Relaxed crystal structures

Fe3Co (P63/mmc), relaxed in r2SCAN:
{"group": "P6_3/mmc", "cell": {"a": 4.995, "c": 4.346}, "sites": [["Co", "2c", "1/3", "2/3", 0.25], ["Fe", "6h", 0.8313, 0.6626, 0.25]]}

Fe3Ir (P63/mmc), relaxed in r2SCAN:
{"group": "P6_3/mmc", "cell": {"a": 5.188, "c": 4.309}, "sites": [["Ir", "2c", "1/3", "2/3", 0.25], ["Fe", "6h", 0.8324, 0.6648, 0.25]]}

CoOs3 (P63/mmc), relaxed in r2SCAN:
{"group": "P6_3/mmc", "cell": {"a": 5.342, "c": 4.228}, "sites": [["Co", "2c", "1/3", "2/3", 0.25], ["Os", "6h", 0.8294, 0.6588, 0.25]]}

Fe3Rh (P63/mmc), relaxed in r2SCAN:
{"group": "P6_3/mmc", "cell": {"a": 5.165, "c": 4.46}, "sites": [["Rh", "2c", "1/3", "2/3", 0.25], ["Fe", "6h", 0.8318, 0.6636, 0.25]]}

Fe3Rh (P4/mmm), relaxed in r2SCAN:
{"group": "P4/mmm", "cell": {"a": 2.921, "c": 5.891}, "sites": [["Fe", "1a", 0, 0, 0], ["Fe", "2h", 0.5, 0.5, 0.2404], ["Rh", "1b", 0, 0, 0.5]]}
